Relaxed crystal structures

SnGe6Si (I-42m), relaxed in r2SCAN+rVV10:
{"group": "I-42m", "cell": {"a": 5.738, "c": 11.433}, "sites": [["Sn", "2a", 0, 0, 0], ["Si", "2b", 0, 0, 0.5], ["Ge", "4d", 0, 0.5, 0.25], ["Ge", "8i", 0.2662, 0.2662, 0.1278]]}

SnGe6Si (R3m), relaxed in r2SCAN+rVV10:
{"group": "R3m", "cell": {"a": 4.063, "c": 39.829}, "sites": [["Sn", "3a", 0, 0, 0], ["Ge", "3a", 0, 0, 0.0662], ["Ge", "3a", 0, 0, 0.7529], ["Ge", "3a", 0, 0, 0.8145], ["Ge", "3a", 0, 0, 0.5012], ["Ge", "3a", 0, 0, 0.5627], ["Ge", "3a", 0, 0, 0.2494], ["Si", "3a", 0, 0, 0.3094]]}

SnGe6Si (I-4), relaxed in r2SCAN+rVV10:
{"group": "I-4", "cell": {"a": 5.733, "c": 11.456}, "sites": [["Sn", "2a", 0, 0, 0], ["Si", "2c", 0, 0.5, 0.25], ["Ge", "2b", 0, 0, 0.5], ["Ge", "2d", 0, 0.5, 0.75], ["Ge", "8g", 0.2582, 0.2666, 0.1308]]}
